Relaxed structures: Fd-3m TiW(111) [bcc (111)] on P-3m1 CaZn2P2(0001)

3 cells of TiW(111) on 4 of CaZn2P2(0001), with [11-2] along [11-20]; the film is strained by +3.1% and +3.1% in the plane and −3.2% along its normal. The learned potential PET-MAD placed the film on the substrate, for up to three pairs of terminations. DFT then relaxed up to 6 Å on each side of the interface, with the rest of the substrate held and the rest of the film rigid, and the same atoms of each slab alone.

The interface (16 Ca, 32 P, 24 Ti, 24 W and 32 Zn atoms), relaxed in r2SCAN+rVV10:
128
Lattice="8.0074 0 0 -4.0037 6.9347 0 0 0 53.76" pbc="T T F"
Zn 2 1.157 6.993
Zn 6.004 1.157 6.993
Zn -0.002 4.624 6.993
Zn 4.002 4.624 6.993
P -0.003 2.312 7.349
P 4.001 2.312 7.349
P -2.005 5.779 7.349
P 1.999 5.779 7.349
Ca 4.003 0 9.262
Ca 8.007 0 9.262
Ca 2.001 3.467 9.262
Ca 6.005 3.467 9.262
P 2.002 1.155 11.032
P 6.005 1.155 11.032
P 0 4.622 11.032
P 4.003 4.622 11.032
Zn 0 2.312 11.729
Zn 4.004 2.312 11.729
Zn -2.002 5.779 11.729
Zn 2.002 5.779 11.729
Zn 2.002 1.156 13.537
Zn 6.006 1.156 13.537
Zn 0 4.623 13.537
Zn 4.004 4.623 13.537
P 0 2.312 14.241
P 4.004 2.312 14.241
P -2.002 5.779 14.241
P 2.002 5.779 14.241
Ca 0 0 16.028
Ca 4.004 0 16.028
Ca -2.002 3.467 16.028
Ca 2.002 3.467 16.028
P 2.002 1.156 17.814
P 6.006 1.156 17.814
P 0 4.623 17.814
P 4.004 4.623 17.814
Zn 0 2.312 18.519
Zn 4.004 2.312 18.519
Zn -2.002 5.779 18.519
Zn 2.002 5.779 18.519
Zn 2.002 1.156 20.327
Zn 6.006 1.156 20.327
Zn 0 4.623 20.327
Zn 4.004 4.623 20.327
P 0 2.312 21.031
P 4.004 2.312 21.031
P -2.002 5.779 21.031
P 2.002 5.779 21.031
Ca 0 0 22.818
Ca 4.004 0 22.818
Ca -2.002 3.467 22.818
Ca 2.002 3.467 22.818
P 2.002 1.156 24.604
P 6.006 1.156 24.604
P 0 4.623 24.604
P 4.004 4.623 24.604
Zn 0 2.312 25.309
Zn 4.004 2.312 25.309
Zn -2.002 5.779 25.309
Zn 2.002 5.779 25.309
Zn 2.002 1.156 27.117
Zn 6.006 1.156 27.117
Zn 0 4.623 27.117
Zn 4.004 4.623 27.117
P 0.004 2.3 27.821
P 3.998 2.318 27.821
P -1.987 5.784 27.822
P 2.005 5.778 27.804
Ca 4.028 0.06 29.61
Ca -1.998 3.47 29.603
Ca 1.944 3.471 29.602
Ca -3.976 6.898 29.595
P 3.932 4.534 31.246
P 6.146 1.148 31.267
P -0.055 4.756 31.253
P 2.022 1.185 31.894
Zn 2.003 5.781 31.949
Zn 4.401 1.372 32.767
Zn 0.573 3.102 32.752
Zn -2.981 5.907 32.75
Ti 3.364 3.768 33.51
Ti -0.408 5.597 33.538
Ti 7.049 1.011 33.554
W 1.993 1.155 34.35
W -2.006 3.474 34.574
W 1.988 5.763 34.689
W -3.297 5.792 35.348
W 4.62 1.177 35.362
W 0.667 3.407 35.36
Ti -0.661 1.148 36.243
Ti 3.328 3.466 36.213
Ti -0.67 5.783 36.229
Ti 2.003 1.153 37.069
Ti 5.997 3.463 37.098
Ti 1.994 5.765 37.222
W 4.651 1.152 38.015
W 0.66 3.44 38.018
W -3.324 5.778 38.012
W 7.319 1.119 38.898
W 3.315 3.43 38.898
W -0.688 5.742 38.898
Ti 1.98 1.119 39.779
Ti 5.984 3.43 39.779
Ti 1.98 5.742 39.779
Ti 4.649 1.12 40.672
Ti 0.645 3.431 40.672
Ti 4.649 5.743 40.672
W 7.319 1.118 41.554
W 3.315 3.43 41.554
W -0.689 5.741 41.554
W 1.98 1.118 42.442
W 5.984 3.43 42.442
W 1.98 5.741 42.442
Ti 4.65 1.119 43.3
Ti 0.646 3.431 43.3
Ti 4.65 5.742 43.3
Ti 7.319 1.121 44.223
Ti 3.315 3.433 44.223
Ti -0.689 5.744 44.223
W 1.983 1.117 45.152
W 5.987 3.429 45.152
W 1.983 5.74 45.152
W 4.654 1.113 45.815
W 0.65 3.425 45.815
W 4.654 5.736 45.815
Ti 7.318 1.122 46.773
Ti 3.314 3.434 46.773
Ti -0.689 5.745 46.773

The strained slab of Fd-3m TiW(111) [bcc (111)] alone (24 Ti and 24 W atoms), relaxed in r2SCAN+rVV10:
48
Lattice="8.0074 0 0 -4.0037 6.9347 0 0 0 26.88" pbc="T T F"
Ti -0.647 1.206 6.947
Ti 3.356 3.518 6.947
Ti -0.647 5.829 6.947
W 2.021 1.206 7.897
W -1.982 3.517 7.897
W 2.021 5.829 7.897
W 4.685 1.198 8.542
W 0.682 3.509 8.542
W -3.322 5.821 8.542
Ti -0.652 1.199 9.428
Ti 3.352 3.51 9.428
Ti -0.652 5.822 9.428
Ti 2.014 1.193 10.365
Ti -1.99 3.504 10.365
Ti 2.014 5.816 10.365
W 4.685 1.197 11.233
W 0.682 3.509 11.233
W -3.322 5.82 11.233
W -0.669 1.169 12.112
W 3.335 3.481 12.112
W -0.669 5.792 12.112
Ti 1.999 1.169 12.993
Ti -2.004 3.481 12.993
Ti 1.999 5.793 12.993
Ti 4.668 1.17 13.886
Ti 0.664 3.482 13.886
Ti -3.34 5.793 13.886
W -0.669 1.169 14.768
W 3.334 3.48 14.768
W -0.669 5.792 14.768
W 2 1.169 15.656
W -2.004 3.48 15.656
W 2 5.792 15.656
Ti 4.669 1.169 16.514
Ti 0.665 3.481 16.514
Ti -3.338 5.793 16.514
Ti -0.67 1.172 17.437
Ti 3.334 3.483 17.437
Ti -0.67 5.795 17.437
W 2.002 1.168 18.366
W -2.002 3.479 18.366
W 2.002 5.791 18.366
W 4.673 1.163 19.029
W 0.669 3.475 19.029
W -3.334 5.787 19.029
Ti -0.67 1.173 19.987
Ti 3.334 3.484 19.987
Ti -0.67 5.796 19.987

The strained slab of Fd-3m TiW(111) [bcc (111)] alone (24 Ti and 24 W atoms), relaxed in r2SCAN+rVV10:
48
Lattice="8.0074 0 0 -4.0037 6.9347 0 0 0 25.92" pbc="T T F"
Ti 1.028 2.774 6.535
Ti 5.049 4.162 6.544
Ti 1.858 6.916 6.536
Ti 0.23 0.006 7.402
Ti 3.836 2.058 7.358
Ti -0.142 4.843 7.401
W 6.644 2.303 8.078
W 2.643 4.612 8.078
W -1.357 6.932 8.377
W 5.314 4.617 9.049
W 1.309 2.299 9.054
W 1.304 6.926 9.055
Ti 3.998 2.34 9.97
Ti -0.005 4.579 9.99
Ti 3.936 6.925 9.99
Ti 6.642 2.311 10.775
Ti 2.651 4.614 10.775
Ti 2.649 0.002 10.903
W 5.319 0.004 11.714
W 1.315 2.315 11.714
W 5.319 4.627 11.714
W 7.989 0.004 12.601
W 3.985 2.316 12.601
W -0.019 4.627 12.601
Ti 2.65 0.005 13.482
Ti 6.653 2.316 13.482
Ti 2.65 4.628 13.482
Ti 5.318 0.006 14.375
Ti 1.314 2.317 14.375
Ti 5.318 4.629 14.375
W 7.988 0.004 15.26
W 3.984 2.315 15.26
W -0.02 4.627 15.26
W 2.649 0.003 16.136
W 6.653 2.315 16.136
W 2.649 4.626 16.136
Ti 5.318 0.005 16.997
Ti 1.315 2.316 16.997
Ti 5.318 4.628 16.997
Ti 7.989 0.004 18.064
Ti 3.985 2.316 18.064
Ti -0.019 4.627 18.064
W 2.651 0.002 18.708
W 6.654 2.314 18.708
W 2.651 4.625 18.708
W 5.314 0.003 19.401
W 1.31 2.314 19.401
W 5.314 4.626 19.401

The interface (16 Ca, 32 P, 24 Ti, 24 W and 32 Zn atoms), relaxed in r2SCAN+rVV10:
128
Lattice="8.0074 0 0 -4.0037 6.9347 0 0 0 53.76" pbc="T T F"
Zn 2 1.157 7.203
Zn 6.004 1.157 7.203
Zn -0.002 4.624 7.203
Zn 4.002 4.624 7.203
P -0.003 2.312 7.559
P 4.001 2.312 7.559
P -2.005 5.779 7.559
P 1.999 5.779 7.559
Ca 4.003 0 9.472
Ca 8.007 0 9.472
Ca 2.001 3.467 9.472
Ca 6.005 3.467 9.472
P 2.002 1.155 11.242
P 6.005 1.155 11.242
P 0 4.622 11.242
P 4.003 4.622 11.242
Zn 0 2.312 11.939
Zn 4.004 2.312 11.939
Zn -2.002 5.779 11.939
Zn 2.002 5.779 11.939
Zn 2.002 1.156 13.747
Zn 6.006 1.156 13.747
Zn 0 4.623 13.747
Zn 4.004 4.623 13.747
P 0 2.312 14.451
P 4.004 2.312 14.451
P -2.002 5.779 14.451
P 2.002 5.779 14.451
Ca 0 0 16.238
Ca 4.004 0 16.238
Ca -2.002 3.467 16.238
Ca 2.002 3.467 16.238
P 2.002 1.156 18.024
P 6.006 1.156 18.024
P 0 4.623 18.024
P 4.004 4.623 18.024
Zn 0 2.312 18.729
Zn 4.004 2.312 18.729
Zn -2.002 5.779 18.729
Zn 2.002 5.779 18.729
Zn 2.002 1.156 20.537
Zn 6.006 1.156 20.537
Zn 0 4.623 20.537
Zn 4.004 4.623 20.537
P 0 2.312 21.241
P 4.004 2.312 21.241
P -2.002 5.779 21.241
P 2.002 5.779 21.241
Ca 0 0 23.028
Ca 4.004 0 23.028
Ca -2.002 3.467 23.028
Ca 2.002 3.467 23.028
P 2.002 1.156 24.814
P 6.006 1.156 24.814
P 0 4.623 24.814
P 4.004 4.623 24.814
Zn 0 2.312 25.519
Zn 4.004 2.312 25.519
Zn -2.002 5.779 25.519
Zn 2.002 5.779 25.519
Zn 2.002 1.156 27.327
Zn 6.006 1.156 27.327
Zn 0 4.623 27.327
Zn 4.004 4.623 27.327
P 0.015 2.31 28.036
P 4.004 2.318 28.031
P -2 5.772 28.015
P 2.003 5.769 28.024
Ca -1.995 3.545 29.81
Ca 4.052 6.828 29.785
Ca -0.079 6.923 29.754
Ca 2.05 3.491 29.887
P 5.942 1.114 31.213
Zn -0.024 2.105 31.72
P 0.12 4.847 31.687
P 4.101 4.592 31.925
P 1.95 1.073 32.016
Zn 3.975 2.179 32.172
Zn 2.281 5.963 32.27
Zn -1.073 3.609 33.103
W -2.162 5.925 33.426
W 1.895 3.546 33.454
W 5.955 1.245 33.681
W 0.549 1.289 34.307
W 4.575 3.603 34.335
W 0.482 5.812 34.266
Ti 3.275 1.254 34.947
Ti 3.171 5.927 35.019
Ti -0.779 3.551 35.473
Ti 1.911 3.57 36
Ti -2.143 5.921 36.015
Ti 5.856 1.224 36.177
W 0.529 5.881 36.947
W 0.556 1.236 36.971
W 4.522 3.576 36.971
W 3.186 1.238 37.805
W 3.196 5.859 37.813
W -0.801 3.558 37.922
Ti 5.86 1.233 38.725
Ti 1.856 3.545 38.725
Ti -2.147 5.856 38.725
Ti 0.521 1.234 39.619
Ti 4.525 3.546 39.619
Ti 0.521 5.857 39.619
W 3.191 1.232 40.501
W -0.812 3.544 40.501
W 3.191 5.855 40.501
W 5.86 1.233 41.388
W 1.857 3.544 41.388
W -2.147 5.856 41.388
Ti 0.522 1.234 42.27
Ti 4.526 3.545 42.27
Ti 0.522 5.857 42.27
Ti 3.19 1.234 43.138
Ti -0.813 3.545 43.138
Ti 3.19 5.857 43.138
W 5.862 1.234 44.064
W 1.858 3.545 44.064
W -2.145 5.857 44.064
W 0.53 1.236 44.993
W 4.534 3.547 44.993
W 0.53 5.859 44.993
Ti 3.198 1.236 45.7
Ti -0.805 3.548 45.7
Ti 3.198 5.859 45.7
Ti 5.863 1.237 46.57
Ti 1.859 3.548 46.57
Ti -2.144 5.86 46.57

The strained slab of Fd-3m TiW(111) [bcc (111)] alone (24 Ti and 24 W atoms), relaxed in r2SCAN+rVV10:
48
Lattice="8.0074 0 0 -4.0037 6.9347 0 0 0 25.92" pbc="T T F"
W 5.865 1.209 6.564
W 1.862 3.521 6.563
W -2.143 5.832 6.565
W 0.531 1.213 7.264
W 4.533 3.524 7.264
W 0.531 5.835 7.264
Ti 3.202 1.208 7.907
Ti -0.809 3.524 7.908
Ti 3.201 5.839 7.908
Ti 1.87 3.536 8.947
Ti 5.874 1.224 8.952
Ti -2.133 5.848 8.952
W 0.542 1.234 9.83
W 4.545 3.546 9.83
W 0.542 5.857 9.829
W 3.211 1.235 10.672
W -0.793 3.546 10.672
W 3.211 5.858 10.673
Ti 5.884 1.242 11.569
Ti 1.881 3.554 11.569
Ti -2.123 5.865 11.569
Ti 0.545 1.243 12.462
Ti 4.549 3.555 12.462
Ti 0.545 5.866 12.462
W 3.216 1.241 13.344
W -0.788 3.553 13.344
W 3.216 5.864 13.344
W 5.885 1.242 14.231
W 1.881 3.553 14.231
W -2.122 5.865 14.231
Ti 0.546 1.242 15.114
Ti 4.55 3.554 15.114
Ti 0.546 5.866 15.114
Ti 3.215 1.242 15.982
Ti -0.789 3.554 15.982
Ti 3.215 5.866 15.982
W 5.887 1.242 16.908
W 1.883 3.554 16.908
W -2.121 5.866 16.908
W 0.554 1.245 17.837
W 4.558 3.556 17.837
W 0.554 5.868 17.837
Ti 3.223 1.245 18.544
Ti -0.781 3.557 18.544
Ti 3.223 5.868 18.544
Ti 5.887 1.246 19.413
Ti 1.884 3.557 19.413
Ti -2.12 5.869 19.413
